Relaxed structures from a DFT study of these cases:
- (cyclopentadienyl)trimethoxohafnium adsorbed on amorphous SiO2 with 4.1 OH per nm²
- the reaction O-H* + HfCp(OMe)3 → O-Hf(C5H5)(OMe)2* + MeOH (HfCp(OMe)3 = (cyclopentadienyl)trimethoxohafnium) on amorphous SiO2 with 4.1 OH per nm²
- the reaction O-H* + HfCp(OMe)3 → O-Hf(OMe)3* + CpH (HfCp(OMe)3 = (cyclopentadienyl)trimethoxohafnium) on amorphous SiO2 with 4.1 OH per nm²

They can include metastable forms and reference structures, such as a clean host or a free molecule. Learned potentials proposed many of the starting structures, and made any amorphous part.

A slab (C8H26HfO63Si29), relaxed in r2SCAN+rVV10 with the first 34 atoms held:
127
Lattice="12.0481 0 0 -0.1842 12.0409 0 0 0 32.5" pbc="T T F"
H 6.495 8.504 6
H 1.397 2.37 6.221
H 5.891 4.253 6.189
H 11.44 11.547 6.236
O 0.269 11.59 6.618
O 0.771 2.226 6.933
O 8.161 3.645 7.092
H 10.634 4.226 7.212
Si 6.606 3.958 7.436
Si 6.571 8.685 7.449
Si 0.771 0.764 7.654
O 7.192 10.182 7.744
H 2.94 4.14 7.884
Si 9.444 3.98 8.027
O 5.941 2.668 8.148
O 7.549 7.546 8.092
O 5.076 8.57 8.086
O 2.237 0.405 8.21
O 6.488 5.182 8.481
O 9.145 0.083 8.704
O 11.695 0.874 8.784
O 9.067 5.368 8.81
O 3.884 10.753 8.875
O 9.703 2.679 8.951
Si 7.654 6.183 8.968
Si 7.948 10.878 9
Si 3.326 0.06 9.346
Si 10.2 1.178 9.301
Si 4.285 9.267 9.312
O 8.806 9.659 9.647
O 2.968 8.441 9.835
O 6.863 11.426 10.101
O 5.329 9.28 10.562
O 2.308 11.819 10.685
Si 3.011 4.291 9.33
O 3.007 5.887 9.465
O 4.472 1.164 9.662
Si 5.364 2.516 9.668
O 4.381 3.746 9.991
O 1.803 3.579 10.145
O 7.317 6.415 10.535
Si 2.845 7.021 10.571
O 6.53 2.631 10.803
O 10.349 1.087 10.901
Si 9.191 9.473 11.219
O 1.397 6.801 11.268
O 11.727 3.261 11.545
O 10.674 9.997 11.513
O 4.128 7.029 11.58
Si 1.293 3.305 11.661
O 8.997 7.957 11.71
Si 7.105 11.493 11.706
O 9.049 3.178 11.777
Si 10.454 2.349 11.922
Si 4.963 8.398 11.908
O 7.967 0.864 12.02
Si 7.615 2.436 11.996
Si 7.655 7.078 11.964
Si 2.007 0.283 12.139
O 8.167 10.356 12.107
O 1.956 1.917 12.218
O 0.33 11.789 12.364
O 6.406 7.992 12.491
O 1.677 4.579 12.618
Si 1.161 6.123 12.729
O 5.865 11.35 12.74
Si 11.429 10.577 12.818
O 3.983 9.262 12.852
O 7.931 6.043 13.167
O 11.701 6.166 13.327
O 2.754 11.618 13.269
O 10.726 1.814 13.411
O 0.251 9.322 13.353
O 7.123 2.758 13.505
H 4.177 3.303 13.625
O 1.967 7.157 13.707
O 10.396 11.224 13.905
Si 3.368 10.275 13.951
H 3.884 4.96 14.195
Si 1.176 8.44 14.355
Si 5.94 11.305 14.391
Si 10.305 0.698 14.506
C 4.065 3.93 14.514
H 8.008 10.463 14.595
Si 8.25 6.463 14.721
O 9.701 7.213 14.719
O 8.726 0.916 14.776
Si 11.188 6.602 14.832
Si 7.393 1.855 14.855
O 2.299 9.472 14.877
O 7.107 10.284 14.889
O 4.555 10.703 14.945
O 6.206 0.759 14.974
H 4.998 3.895 15.085
H 7.016 8.317 15.132
O 2.991 3.467 15.295
O 7.108 7.383 15.372
O 0.153 7.756 15.415
O 8.396 5.118 15.628
O 11.072 5.328 15.805
O 11.061 0.915 15.898
H 9.333 4.964 15.874
H -0.011 0.953 16.007
H 7.643 3.719 16.018
O 7.339 2.792 16.15
H 11.796 4.747 16.181
O 1.612 0.939 16.544
H 0.766 11.034 16.634
H 2.512 11.244 16.849
Hf 2.259 2.766 16.908
O 0.516 3.707 17.101
C 1.534 11.673 17.077
H 5.401 2.714 17.307
H 10.787 2.79 17.631
C 4.535 2.789 17.95
H 4.164 4.984 18.028
C 11.543 3.451 18.063
H 1.389 11.679 18.162
C 3.882 3.987 18.333
H 4.083 0.666 18.424
H 11.077 4.394 18.36
C 3.839 1.711 18.54
H 11.953 2.972 18.957
C 2.793 3.647 19.174
C 2.762 2.238 19.298
H 2.094 4.34 19.617
H 2.042 1.664 19.863

A slab (C8H26HfO63Si29), relaxed in r2SCAN+rVV10 with the first 34 atoms held:
127
Lattice="12.0481 0 0 -0.1842 12.0409 0 0 0 32.5" pbc="T T F"
H 6.495 8.504 6
H 1.397 2.37 6.221
H 5.891 4.253 6.189
H 11.44 11.547 6.236
O 0.269 11.59 6.618
O 0.771 2.226 6.933
O 8.161 3.645 7.092
H 10.634 4.226 7.212
Si 6.606 3.958 7.436
Si 6.571 8.685 7.449
Si 0.771 0.764 7.654
O 7.192 10.182 7.744
H 2.94 4.14 7.884
Si 9.444 3.98 8.027
O 5.941 2.668 8.148
O 7.549 7.546 8.092
O 5.076 8.57 8.086
O 2.237 0.405 8.21
O 6.488 5.182 8.481
O 9.145 0.083 8.704
O 11.695 0.874 8.784
O 9.067 5.368 8.81
O 3.884 10.753 8.875
O 9.703 2.679 8.951
Si 7.654 6.183 8.968
Si 7.948 10.878 9
Si 3.326 0.06 9.346
Si 10.2 1.178 9.301
Si 4.285 9.267 9.312
O 8.806 9.659 9.647
O 2.968 8.441 9.835
O 6.863 11.426 10.101
O 5.329 9.28 10.562
O 2.308 11.819 10.685
Si 3.011 4.3 9.334
O 3.005 5.895 9.477
O 4.471 1.165 9.662
Si 5.365 2.517 9.67
O 4.381 3.748 9.99
O 1.801 3.602 10.161
O 7.311 6.422 10.533
Si 2.845 7.027 10.588
O 6.529 2.627 10.813
O 10.363 1.091 10.9
Si 9.205 9.468 11.21
O 1.413 6.801 11.313
O 10.695 9.992 11.466
O 11.734 3.269 11.578
O 4.134 7.04 11.587
Si 1.301 3.327 11.68
O 9.002 7.954 11.707
Si 7.118 11.484 11.704
O 9.057 3.176 11.772
Si 10.46 2.347 11.925
Si 4.961 8.411 11.917
O 7.988 0.854 12.006
Si 7.627 2.423 11.992
Si 7.654 7.084 11.96
Si 2.018 0.3 12.136
O 8.187 10.353 12.105
O 1.967 1.934 12.223
O 0.339 11.806 12.354
O 6.409 8.002 12.496
O 1.684 4.585 12.658
O 5.885 11.338 12.743
Si 1.173 6.136 12.784
Si 11.466 10.557 12.767
O 3.974 9.279 12.852
H 5.099 5.212 13.138
O 7.926 6.033 13.151
O 0.308 9.313 13.268
O 2.782 11.659 13.262
O 10.712 1.792 13.416
O 11.702 6.174 13.367
O 7.166 2.721 13.514
H 4.608 3.647 13.817
O 1.958 7.179 13.763
O 10.407 11.17 13.854
Si 3.366 10.303 13.95
C 4.94 4.661 14.07
Si 1.177 8.482 14.371
Si 5.955 11.277 14.395
Si 10.313 0.621 14.459
H 7.997 10.36 14.546
H 5.895 4.582 14.595
Si 8.237 6.436 14.708
O 9.654 7.239 14.702
O 8.752 0.861 14.786
Si 11.157 6.676 14.844
Si 7.425 1.815 14.862
O 3.993 5.308 14.866
O 2.266 9.556 14.874
O 7.103 10.233 14.886
O 4.562 10.699 14.945
O 6.235 0.73 14.982
H 2.274 3.002 15.013
H 0.508 3.082 14.993
H 6.937 8.227 15.156
O 7.063 7.296 15.39
O 0.071 7.881 15.39
C 1.39 3.199 15.63
O 8.444 5.085 15.599
O 11.22 0.703 15.796
H 9.373 4.992 15.899
O 11.102 5.442 15.889
H 7.717 3.669 16.019
H -0.041 5.049 16.111
O 7.42 2.744 16.161
O 1.416 4.512 16.173
H 11.03 1.402 16.424
H 1.348 2.45 16.427
Hf 3.138 5.486 16.566
O 2.594 7.316 16.822
H 4.869 2.869 16.961
H 6.211 5.184 17.141
H 3.223 9.183 17.41
C 4.584 3.715 17.568
H 1.495 8.847 17.627
C 5.305 4.931 17.671
C 2.497 8.415 17.689
C 3.443 3.817 18.398
H 2.686 3.059 18.532
C 4.611 5.778 18.564
H 2.68 8.113 18.727
H 4.898 6.785 18.83
C 3.454 5.093 19.011
H 2.709 5.479 19.691

A slab (C8H26HfO63Si29), relaxed in r2SCAN+rVV10 with the first 34 atoms held:
127
Lattice="12.0481 0 0 -0.1842 12.0409 0 0 0 32.5" pbc="T T F"
H 6.495 8.504 6
H 1.397 2.37 6.221
H 5.891 4.253 6.189
H 11.44 11.547 6.236
O 0.269 11.59 6.618
O 0.771 2.226 6.933
O 8.161 3.645 7.092
H 10.634 4.226 7.212
Si 6.606 3.958 7.436
Si 6.571 8.685 7.449
Si 0.771 0.764 7.654
O 7.192 10.182 7.744
H 2.94 4.14 7.884
Si 9.444 3.98 8.027
O 5.941 2.668 8.148
O 7.549 7.546 8.092
O 5.076 8.57 8.086
O 2.237 0.405 8.21
O 6.488 5.182 8.481
O 9.145 0.083 8.704
O 11.695 0.874 8.784
O 9.067 5.368 8.81
O 3.884 10.753 8.875
O 9.703 2.679 8.951
Si 7.654 6.183 8.968
Si 7.948 10.878 9
Si 3.326 0.06 9.346
Si 10.2 1.178 9.301
Si 4.285 9.267 9.312
O 8.806 9.659 9.647
O 2.968 8.441 9.835
O 6.863 11.426 10.101
O 5.329 9.28 10.562
O 2.308 11.819 10.685
Si 3.018 4.295 9.329
O 3.004 5.89 9.468
O 4.469 1.167 9.661
Si 5.369 2.515 9.673
O 4.389 3.751 9.987
O 1.812 3.585 10.151
O 7.321 6.414 10.537
Si 2.844 7.023 10.576
O 6.52 2.623 10.826
O 10.349 1.083 10.901
Si 9.199 9.471 11.213
O 1.393 6.799 11.274
O 11.723 3.267 11.527
O 10.69 9.985 11.491
O 4.126 7.03 11.583
O 9.046 3.182 11.738
Si 1.286 3.31 11.658
O 9.001 7.957 11.71
Si 7.111 11.488 11.705
Si 10.446 2.358 11.904
Si 4.958 8.403 11.911
O 7.964 0.86 12.039
Si 7.621 2.435 12.011
Si 7.655 7.083 11.965
Si 2.008 0.283 12.14
O 8.184 10.361 12.1
O 1.943 1.921 12.226
O 0.331 11.787 12.364
O 6.404 7.995 12.487
O 1.65 4.58 12.635
Si 1.145 6.132 12.736
O 5.865 11.315 12.722
O 3.966 9.261 12.85
Si 11.43 10.57 12.802
H 4.464 3.781 12.956
O 7.938 6.059 13.178
O 11.687 6.169 13.349
O 2.757 11.627 13.272
O 10.709 1.835 13.4
O 0.245 9.317 13.351
O 7.211 2.773 13.536
H 5.671 4.853 13.684
O 1.954 7.166 13.715
C 4.699 4.377 13.847
H 3.946 5.167 13.936
O 10.366 11.209 13.864
Si 3.371 10.282 13.957
Si 1.172 8.458 14.368
Si 5.959 11.289 14.374
Si 10.329 0.679 14.468
H 8.034 10.47 14.609
Si 8.218 6.493 14.736
O 8.78 0.924 14.838
H 1.738 2.823 14.762
Si 11.175 6.623 14.849
O 9.686 7.213 14.757
O 6.259 0.741 14.927
Si 7.424 1.857 14.884
O 2.292 9.492 14.886
O 7.128 10.266 14.869
O 4.575 10.693 14.935
O 4.736 3.566 14.986
H 7.025 8.389 15.106
O 7.085 7.449 15.344
O 0.149 7.768 15.425
H 2.158 5.399 15.453
O 11.322 0.754 15.739
O 8.296 5.162 15.668
C 1.779 3.212 15.769
O 11.087 5.344 15.85
H 9.197 4.96 15.969
H 11.53 1.608 16.127
H 7.498 3.701 16.099
C 1.984 4.575 16.131
H 11.921 4.917 16.106
O 7.41 2.736 16.218
Hf 4.109 3.332 16.804
H 1.628 1.379 17.02
C 1.72 2.454 16.958
O 4.676 1.619 17.429
C 2.042 4.646 17.544
H 4.932 11.659 17.458
H 6.265 6.316 17.635
O 5.086 4.645 17.784
H 6.457 0.709 17.88
C 5.378 0.547 17.974
C 1.892 3.337 18.055
H 2.213 5.54 18.125
C 5.599 5.816 18.342
H 4.791 6.509 18.606
H 5.137 0.431 19.036
H 1.904 3.054 19.096
H 6.16 5.584 19.253

A slab (C8H26HfO63Si29), relaxed in r2SCAN+rVV10 with the first 34 atoms held:
127
Lattice="12.0481 0 0 -0.1842 12.0409 0 0 0 32.5" pbc="T T F"
H 6.495 8.504 6
H 1.397 2.37 6.221
H 5.891 4.253 6.189
H 11.44 11.547 6.236
O 0.269 11.59 6.618
O 0.771 2.226 6.933
O 8.161 3.645 7.092
H 10.634 4.226 7.212
Si 6.606 3.958 7.436
Si 6.571 8.685 7.449
Si 0.771 0.764 7.654
O 7.192 10.182 7.744
H 2.94 4.14 7.884
Si 9.444 3.98 8.027
O 5.941 2.668 8.148
O 7.549 7.546 8.092
O 5.076 8.57 8.086
O 2.237 0.405 8.21
O 6.488 5.182 8.481
O 9.145 0.083 8.704
O 11.695 0.874 8.784
O 9.067 5.368 8.81
O 3.884 10.753 8.875
O 9.703 2.679 8.951
Si 7.654 6.183 8.968
Si 7.948 10.878 9
Si 3.326 0.06 9.346
Si 10.2 1.178 9.301
Si 4.285 9.267 9.312
O 8.806 9.659 9.647
O 2.968 8.441 9.835
O 6.863 11.426 10.101
O 5.329 9.28 10.562
O 2.308 11.819 10.685
Si 3.011 4.291 9.33
O 3.005 5.887 9.466
O 4.472 1.164 9.662
Si 5.364 2.516 9.668
O 4.381 3.746 9.99
O 1.804 3.577 10.144
O 7.316 6.416 10.535
Si 2.845 7.021 10.572
O 6.53 2.631 10.804
O 10.349 1.087 10.901
Si 9.191 9.473 11.218
O 1.397 6.803 11.27
O 11.728 3.262 11.544
O 10.675 9.996 11.513
O 4.128 7.029 11.58
Si 1.293 3.305 11.661
O 8.997 7.957 11.709
Si 7.105 11.492 11.707
O 9.049 3.178 11.775
Si 10.454 2.349 11.92
Si 4.963 8.398 11.908
O 7.967 0.864 12.021
Si 7.615 2.436 11.996
Si 7.655 7.078 11.963
Si 2.007 0.283 12.139
O 8.168 10.356 12.106
O 1.956 1.917 12.219
O 0.331 11.788 12.365
O 6.406 7.992 12.491
O 1.678 4.581 12.615
Si 1.161 6.124 12.73
O 5.865 11.348 12.74
Si 11.429 10.577 12.818
O 3.983 9.262 12.853
O 7.931 6.042 13.166
O 11.701 6.165 13.329
O 2.755 11.618 13.269
O 10.726 1.816 13.41
O 0.25 9.322 13.355
O 7.127 2.759 13.506
H 4.19 3.364 13.62
O 1.967 7.158 13.708
O 10.394 11.225 13.903
Si 3.368 10.275 13.952
H 3.9 5.02 14.195
Si 1.175 8.44 14.357
Si 5.941 11.304 14.391
Si 10.308 0.699 14.505
C 4.073 3.988 14.51
H 8.009 10.467 14.607
Si 8.251 6.46 14.719
O 9.701 7.21 14.718
O 8.729 0.915 14.78
Si 11.189 6.601 14.834
Si 7.396 1.854 14.855
O 2.298 9.474 14.879
O 7.107 10.282 14.89
O 4.556 10.703 14.945
O 6.209 0.759 14.972
H 5.001 3.946 15.089
H 7.013 8.311 15.133
O 2.99 3.527 15.281
O 7.107 7.376 15.373
O 0.153 7.755 15.417
O 8.399 5.113 15.623
O 11.072 5.326 15.805
O 11.074 0.915 15.892
H 9.337 4.956 15.861
H 0.001 0.981 15.986
H 7.642 3.716 16.021
O 7.339 2.789 16.151
H 11.795 4.758 16.205
O 1.631 0.986 16.533
H 0.78 11.082 16.616
H 2.524 11.289 16.849
Hf 2.278 2.813 16.898
O 0.526 3.737 17.128
C 1.544 11.72 17.066
H 5.408 2.561 17.294
C 4.553 2.734 17.932
H 4.35 4.952 17.874
H 11.266 2.397 18.032
H 10.733 4.086 17.99
C 11.599 3.434 18.123
H 1.388 11.727 18.15
C 3.995 4 18.242
H 3.949 0.685 18.544
C 3.783 1.751 18.592
H -0.044 3.603 19.125
C 2.887 3.795 19.1
C 2.751 2.402 19.314
H 2.243 4.565 19.497
H 1.992 1.921 19.913

A slab (C8H26HfO63Si29), relaxed in r2SCAN+rVV10 with the first 34 atoms held:
127
Lattice="12.0481 0 0 -0.1842 12.0409 0 0 0 32.5" pbc="T T F"
H 6.495 8.504 6
H 1.397 2.37 6.221
H 5.891 4.253 6.189
H 11.44 11.547 6.236
O 0.269 11.59 6.618
O 0.771 2.226 6.933
O 8.161 3.645 7.092
H 10.634 4.226 7.212
Si 6.606 3.958 7.436
Si 6.571 8.685 7.449
Si 0.771 0.764 7.654
O 7.192 10.182 7.744
H 2.94 4.14 7.884
Si 9.444 3.98 8.027
O 5.941 2.668 8.148
O 7.549 7.546 8.092
O 5.076 8.57 8.086
O 2.237 0.405 8.21
O 6.488 5.182 8.481
O 9.145 0.083 8.704
O 11.695 0.874 8.784
O 9.067 5.368 8.81
O 3.884 10.753 8.875
O 9.703 2.679 8.951
Si 7.654 6.183 8.968
Si 7.948 10.878 9
Si 3.326 0.06 9.346
Si 10.2 1.178 9.301
Si 4.285 9.267 9.312
O 8.806 9.659 9.647
O 2.968 8.441 9.835
O 6.863 11.426 10.101
O 5.329 9.28 10.562
O 2.308 11.819 10.685
Si 2.99 4.28 9.332
O 2.884 5.869 9.506
O 4.459 1.177 9.658
Si 5.351 2.529 9.662
O 4.387 3.778 9.973
O 1.824 3.484 10.129
O 7.247 6.459 10.503
Si 2.825 7.027 10.598
O 6.514 2.629 10.799
O 10.322 1.098 10.906
Si 9.179 9.457 11.24
O 1.428 6.886 11.396
O 11.748 3.244 11.519
O 4.155 6.995 11.545
O 9.026 3.206 11.724
Si 1.315 3.274 11.657
O 8.938 7.94 11.717
O 10.667 9.887 11.664
Si 7.099 11.509 11.697
Si 10.436 2.392 11.889
Si 7.586 7.08 11.942
Si 4.938 8.388 11.884
Si 7.599 2.465 11.991
Si 1.933 0.24 12.13
O 7.936 0.884 12.068
O 8.16 10.374 12.101
O 1.926 1.873 12.247
O 0.235 11.784 12.322
O 6.365 8.007 12.529
O 1.762 4.561 12.573
O 5.814 11.339 12.664
Si 1.081 6.055 12.755
O 3.899 9.214 12.788
Si 11.366 10.608 12.94
O 11.552 5.759 13.03
O 7.782 5.941 13.053
O 2.61 11.513 13.278
O 10.646 1.927 13.416
O 7.122 2.832 13.496
O 0.212 9.56 13.758
O 1.593 7.055 13.95
Si 3.268 10.177 13.92
O 10.264 11.338 13.915
Si 5.867 11.336 14.308
Si 10.227 0.81 14.492
Si 11.093 5.981 14.594
Si 8.122 6.221 14.623
H 7.968 10.599 14.586
Si 0.787 8.333 14.708
H 4.893 7.955 14.786
H 7.525 8.45 14.807
O 4.508 10.672 14.836
O 6.133 0.8 14.865
O 8.671 1.016 14.87
Si 7.307 1.922 14.85
O 9.563 5.552 14.88
O 11.352 7.537 14.869
O 2.351 9.277 14.919
O 7.068 10.374 14.854
O 8.221 7.796 14.957
O -0.018 5.069 15.576
O 7.057 5.45 15.592
H 3.235 6.032 15.645
H 11.808 4.137 15.658
O 11.194 1.098 15.766
H 6.244 5.924 15.813
C 4.742 7.67 15.815
H 7.141 3.803 16.025
O 7.227 2.838 16.156
C 3.87 6.644 16.269
O 0.895 8.444 16.453
H 11.07 0.582 16.563
H 3.813 0.568 16.665
C 5.356 8.265 16.943
H 10.923 8.442 16.944
H 6.063 9.081 16.919
Hf 2.93 8.872 17.117
C 11.863 8.084 17.352
O 3.32 10.706 17.365
H 11.822 7 17.46
H 5.016 11.864 17.468
C 3.926 11.957 17.49
C 3.954 6.604 17.676
C 4.862 7.608 18.095
H 3.392 5.947 18.321
H 0.036 8.553 18.304
H 3.817 0.379 18.436
O 2.186 8.637 18.89
H 5.12 7.843 19.117
H 1.118 7.363 20.1
C 2.05 7.943 20.085
H 2.881 7.244 20.245
H 2.028 8.64 20.929

A slab (C8H26HfO63Si29), relaxed in r2SCAN+rVV10 with the first 34 atoms held:
127
Lattice="12.0481 0 0 -0.1842 12.0409 0 0 0 32.5" pbc="T T F"
H 6.495 8.504 6
H 1.397 2.37 6.221
H 5.891 4.253 6.189
H 11.44 11.547 6.236
O 0.269 11.59 6.618
O 0.771 2.226 6.933
O 8.161 3.645 7.092
H 10.634 4.226 7.212
Si 6.606 3.958 7.436
Si 6.571 8.685 7.449
Si 0.771 0.764 7.654
O 7.192 10.182 7.744
H 2.94 4.14 7.884
Si 9.444 3.98 8.027
O 5.941 2.668 8.148
O 7.549 7.546 8.092
O 5.076 8.57 8.086
O 2.237 0.405 8.21
O 6.488 5.182 8.481
O 9.145 0.083 8.704
O 11.695 0.874 8.784
O 9.067 5.368 8.81
O 3.884 10.753 8.875
O 9.703 2.679 8.951
Si 7.654 6.183 8.968
Si 7.948 10.878 9
Si 3.326 0.06 9.346
Si 10.2 1.178 9.301
Si 4.285 9.267 9.312
O 8.806 9.659 9.647
O 2.968 8.441 9.835
O 6.863 11.426 10.101
O 5.329 9.28 10.562
O 2.308 11.819 10.685
Si 3.031 4.307 9.327
O 3.083 5.904 9.419
O 4.474 1.159 9.659
Si 5.369 2.508 9.668
O 4.384 3.734 9.995
O 1.811 3.659 10.181
O 7.311 6.416 10.534
Si 2.876 7.009 10.548
O 6.534 2.613 10.803
O 10.347 1.09 10.905
O 1.424 6.733 11.211
Si 9.196 9.463 11.215
O 11.715 3.272 11.543
O 10.683 9.984 11.499
O 4.144 7.025 11.571
Si 1.28 3.33 11.675
O 8.99 7.951 11.716
Si 7.108 11.485 11.703
O 9.038 3.172 11.787
Si 10.445 2.351 11.926
Si 4.962 8.4 11.909
O 7.962 0.856 12.049
Si 7.604 2.428 12.012
Si 7.648 7.072 11.965
Si 2 0.285 12.139
O 8.172 10.35 12.099
O 1.934 1.926 12.21
O 0.327 11.783 12.383
O 6.404 7.99 12.499
O 1.609 4.579 12.703
Si 1.15 6.176 12.71
O 5.861 11.317 12.719
O 3.968 9.268 12.833
Si 11.401 10.581 12.821
O 7.919 6.018 13.158
O 11.714 6.309 13.309
O 2.767 11.639 13.268
O 10.735 1.841 13.426
O 0.196 9.339 13.413
O 7.103 2.764 13.513
O 2.004 7.22 13.636
O 10.3 11.236 13.837
Si 3.371 10.281 13.945
Si 1.178 8.45 14.348
Si 5.956 11.272 14.368
Si 10.3 0.695 14.497
H 0.213 4.376 14.486
H 8.029 10.435 14.465
Si 8.309 6.417 14.693
O 9.8 7.032 14.695
O 8.744 0.996 14.825
O 7.155 10.276 14.846
O 6.216 0.723 14.943
Si 7.359 1.861 14.868
O 2.288 9.503 14.869
O 4.579 10.667 14.931
H 2.202 2.979 14.986
Si 11.305 6.478 14.982
H 7.139 8.339 15.094
O 11.923 4.874 15.24
H 1.857 1.293 15.417
O 7.256 7.42 15.38
O 0.261 7.709 15.456
O 8.358 5.053 15.6
O 11.207 0.717 15.811
C 1.95 2.307 15.815
H 7.492 3.703 16.031
H 11.732 1.515 16.078
O 7.201 2.779 16.169
H 9.071 5.063 16.256
O 0.736 2.682 16.434
H 2.78 2.321 16.529
O 10.875 6.092 16.751
H 9.595 7.685 17.061
H 3.071 4.983 17.194
Hf -0.037 4.291 17.319
C 10.35 7.112 17.601
H 1.463 7.033 17.833
O 10.415 3.44 17.897
H 11.145 7.787 17.92
C 2.305 4.978 17.957
H 9.858 1.479 18.14
H 8.564 2.674 18.342
C 1.466 6.061 18.303
C 9.618 2.469 18.535
H 9.886 6.643 18.47
H 2.403 2.895 18.744
C 1.96 3.878 18.782
C 0.597 5.628 19.334
H 9.801 2.484 19.614
C 0.908 4.278 19.633
H 11.885 6.222 19.817
H 0.416 3.661 20.37

A slab (C7H22HfO62Si29), relaxed in r2SCAN+rVV10 with the first 34 atoms held:
121
Lattice="12.0481 0 0 -0.1842 12.0409 0 0 0 32.5" pbc="T T F"
H 6.495 8.504 6
H 1.397 2.37 6.221
H 5.891 4.253 6.189
H 11.44 11.547 6.236
O 0.269 11.591 6.618
O 0.771 2.226 6.933
O 8.161 3.645 7.092
H 10.633 4.226 7.212
Si 6.606 3.958 7.436
Si 6.571 8.685 7.449
Si 0.771 0.764 7.654
O 7.192 10.182 7.744
H 2.94 4.14 7.884
Si 9.444 3.98 8.027
O 5.941 2.668 8.148
O 7.549 7.546 8.092
O 5.076 8.57 8.086
O 2.237 0.405 8.21
O 6.488 5.182 8.481
O 9.145 0.083 8.704
O 11.695 0.874 8.784
O 9.067 5.368 8.81
O 3.884 10.753 8.875
O 9.703 2.679 8.951
Si 7.654 6.183 8.968
Si 7.948 10.878 9.001
Si 3.326 0.06 9.347
Si 10.2 1.178 9.301
Si 4.285 9.267 9.312
O 8.806 9.659 9.647
O 2.968 8.441 9.835
O 6.863 11.426 10.101
O 5.329 9.28 10.562
O 2.308 11.819 10.685
Si 3.013 4.292 9.33
O 3.005 5.888 9.463
O 4.47 1.165 9.66
Si 5.366 2.515 9.67
O 4.385 3.748 9.987
O 1.808 3.58 10.152
O 7.318 6.416 10.536
Si 2.848 7.021 10.572
O 6.522 2.621 10.818
O 10.35 1.093 10.9
Si 9.199 9.469 11.214
O 1.405 6.793 11.279
O 11.727 3.275 11.548
O 10.689 9.982 11.494
O 4.133 7.029 11.577
Si 1.294 3.307 11.666
O 9 7.956 11.71
Si 7.113 11.491 11.705
O 9.039 3.185 11.763
Si 10.446 2.363 11.909
Si 4.962 8.4 11.909
O 7.971 0.862 12.033
Si 7.612 2.434 12.01
Si 7.656 7.079 11.965
Si 2.007 0.279 12.141
O 8.18 10.358 12.102
O 1.945 1.914 12.227
O 0.334 11.778 12.369
O 6.407 7.994 12.491
O 1.695 4.573 12.634
Si 1.177 6.121 12.743
O 5.871 11.333 12.733
Si 11.43 10.563 12.807
O 3.973 9.259 12.85
O 7.941 6.049 13.171
O 11.718 6.142 13.349
O 2.762 11.623 13.271
O 10.703 1.823 13.395
O 0.245 9.31 13.356
O 7.149 2.749 13.53
O 1.973 7.166 13.717
O 10.366 11.206 13.866
Si 3.371 10.276 13.955
Si 1.176 8.447 14.368
Si 5.959 11.283 14.383
Si 10.329 0.679 14.477
H 8.024 10.426 14.544
Si 8.256 6.459 14.727
O 9.713 7.199 14.743
O 8.767 0.918 14.827
Si 11.199 6.589 14.849
Si 7.416 1.841 14.878
O 2.29 9.493 14.888
O 7.131 10.261 14.869
O 4.574 10.686 14.938
O 6.242 0.731 14.972
H 2.647 3.519 15.032
H 7.028 8.318 15.135
O 7.12 7.384 15.378
O 0.16 7.751 15.426
H 2.091 5.091 15.641
O 8.393 5.108 15.628
O 11.271 0.858 15.748
O 11.111 5.314 15.838
C 2.17 4.025 15.873
H 11.833 4.618 15.906
H 9.324 4.947 15.878
H 7.598 3.704 16.046
O 0.87 3.488 16.103
O 7.365 2.761 16.186
H 2.801 3.916 16.759
H 4.01 0.618 17.035
Hf 0.334 1.822 17.045
O 1.978 0.888 17.103
H 2.863 11.18 17.212
C 3.125 0.187 17.509
H 9.372 2.448 17.833
C 10.303 2.329 18.37
H 11.14 4.391 18.416
H 3.241 0.244 18.596
C 11.231 3.348 18.682
H 10.351 0.137 18.768
C 10.819 1.104 18.868
C 0.277 2.757 19.361
C 0.015 1.369 19.484
H 1.155 3.272 19.722
H 0.664 0.64 19.946
